Relaxed crystal structures

PdBe2 (Fd-3m), relaxed in r2SCAN:
{"group": "Fd-3m", "origin": 2, "cell": {"a": 6.215}, "sites": [["Pd", "8a", 0.125, 0.125, 0.125], ["Be", "16d", 0.5, 0.5, 0.5]]}

PdTl2 (I4/mcm), relaxed in r2SCAN:
{"group": "I4/mcm", "cell": {"a": 6.811, "c": 5.827}, "sites": [["Pd", "4a", 0, 0, 0.25], ["Tl", "8h", 0.1664, 0.6664, 0]]}

PdPb2 (I4/mcm), relaxed in r2SCAN:
{"group": "I4/mcm", "cell": {"a": 6.929, "c": 5.907}, "sites": [["Pd", "4a", 0, 0, 0.25], ["Pb", "8h", 0.1638, 0.6638, 0]]}

PdBi2 (C2/m), relaxed in r2SCAN:
{"group": "C2/m", "cell": {"a": 12.876, "b": 4.298, "c": 5.719, "beta": 103.32}, "sites": [["Pd", "4i", 0.2221, 0, 0.33], ["Bi", "4i", 0.1607, 0, 0.8147], ["Bi", "4i", 0.427, 0, 0.7055]]}

Nb2Pd (Fmmm), relaxed in r2SCAN:
{"group": "Fmmm", "cell": {"a": 3.603, "b": 4.281, "c": 13.051}, "sites": [["Nb", "8i", 0, 0, 0.3375], ["Pd", "4a", 0, 0, 0]]}

Th2Pd (I4/mcm), relaxed in r2SCAN:
{"group": "I4/mcm", "cell": {"a": 7.333, "c": 5.94}, "sites": [["Th", "8h", 0.1626, 0.6626, 0], ["Pd", "4a", 0, 0, 0.25]]}

Ti2Pd (I4/mmm), relaxed in r2SCAN:
{"group": "I4/mmm", "cell": {"a": 3.102, "c": 9.933}, "sites": [["Ti", "4e", 0, 0, 0.3359], ["Pd", "2a", 0, 0, 0]]}

Hf2Pd (I4/mmm), relaxed in r2SCAN:
{"group": "I4/mmm", "cell": {"a": 3.267, "c": 10.831}, "sites": [["Hf", "4e", 0, 0, 0.3419], ["Pd", "2a", 0, 0, 0]]}
